Relaxed structures from a DFT study of the aqueous cleavage of the Si-Si bond of Si(OH)3-SiH3 (a cluster model of silicon) by HF with HCl; 3 further explicit waters, its parts already together

They can include metastable forms and fragments. Learned potentials proposed many of the starting structures.

The reactants' complex (1 Cl, 1 F, 14 H, 6 O and 2 Si atoms, singlet), relaxed in B3LYP-D4 in a continuum of water:
24
pbc="F F F"
O 0.706 -0.691 0.687
Si 1.361 -0.941 -0.801
O 2.95 -0.544 -0.723
O 0.531 0.094 -1.806
Si 1.224 -3.163 -1.52
F -1.979 2.977 -0.128
Cl -2.332 -0.944 1.223
O -1.559 1.871 2.119
O -1.991 0.913 -1.26
O 0.931 1.569 2.209
H 1.004 0.725 1.698
H -1.737 2.402 1.272
H -2.216 0.256 -0.551
H 1.691 -3.278 -2.926
H -0.19 -3.613 -1.444
H 2.059 -4.037 -0.656
H 0.752 0.111 -2.751
H 3.218 0.358 -0.485
H -0.513 1.788 2.214
H -1.887 0.94 1.926
H -1.977 2.014 -0.704
H -1.065 0.672 -1.531
H -0.259 -0.854 0.845
H 1.277 1.375 3.095

The products' complex (1 Cl, 1 F, 14 H, 6 O and 2 Si atoms, singlet), relaxed in B3LYP-D4 in a continuum of water:
24
pbc="F F F"
O -0.949 0.047 1.397
Si -1.969 -0.086 0.155
O -2.279 1.354 -0.574
O -1.605 -1.15 -0.996
Si 0.797 -2.733 2.094
F -3.341 -0.609 0.81
Cl 1.152 -1.718 -2.147
O 1.464 1.238 1.094
O 1.595 1.129 -1.519
O -0.449 2.339 -2.388
H -0.074 0.499 1.3
H -2.542 2.11 -0.025
H -0.683 -1.322 -1.329
H -0.279 -3.061 1.131
H 0.207 -2.279 3.377
H 1.607 -3.954 2.347
H -0.667 2.067 -3.294
H 1.68 -1.678 1.545
H 1.559 2.125 1.48
H 2.151 0.694 1.516
H 1.474 0.14 -1.743
H 1.577 1.206 -0.511
H -1.188 2.008 -1.825
H 0.763 1.633 -1.896

An intermediate (1 Cl, 1 F, 14 H, 6 O and 2 Si atoms, singlet), relaxed in B3LYP-D4 in a continuum of water:
24
pbc="F F F"
O 0.678 0.468 -0.972
Si -0.762 1.143 -0.235
O -1.584 -0.306 -0.59
O 0.016 1.194 1.299
Si -0.883 3.061 -1.596
F -2.226 1.738 0.548
Cl -0.015 -2.895 2.737
O -0.612 -2.646 -0.197
O 1.574 -2.007 -1.251
O 1.609 -0.525 2.049
H 1.408 1.096 -1.058
H -2.512 -0.285 -0.312
H -0.539 1.512 2.03
H -2.057 2.957 -2.511
H -1.077 4.3 -0.792
H 0.316 3.279 -2.456
H 0.919 0.239 1.709
H -0.463 -2.765 0.795
H -1.054 -1.726 -0.33
H 0.335 -2.515 -0.624
H 2.183 -0.767 1.298
H 1.335 -1.038 -1.155
H 1.069 -1.359 2.294
H 2.344 -2.152 -0.678

An intermediate (1 Cl, 1 F, 14 H, 6 O and 2 Si atoms, singlet), relaxed in B3LYP-D4 in a continuum of water:
24
pbc="F F F"
O 0.073 -0.736 0.755
Si 1.707 -0.402 -0.23
O 0.813 0.667 -1.192
O 2.263 0.193 1.224
Si 1.859 -2.669 -0.812
F 3.157 -0.052 -1.077
Cl -2.324 -1.952 -0.693
O -1.71 0.819 -1.594
O -0.898 1.313 2.178
O -2.488 2.404 0.22
H -0.294 0.019 1.3
H 1.329 1.088 -1.899
H -1.333 1.036 3.001
H 3.215 -3.171 -0.456
H 1.703 -2.82 -2.285
H 0.859 -3.549 -0.152
H 3.166 0.541 1.182
H -0.693 0.796 -1.463
H -2.024 -0.114 -1.348
H -2.084 1.47 -0.87
H -0.178 1.903 2.458
H -1.991 2.075 1.009
H -0.698 -1.176 0.296
H -3.428 2.319 0.446
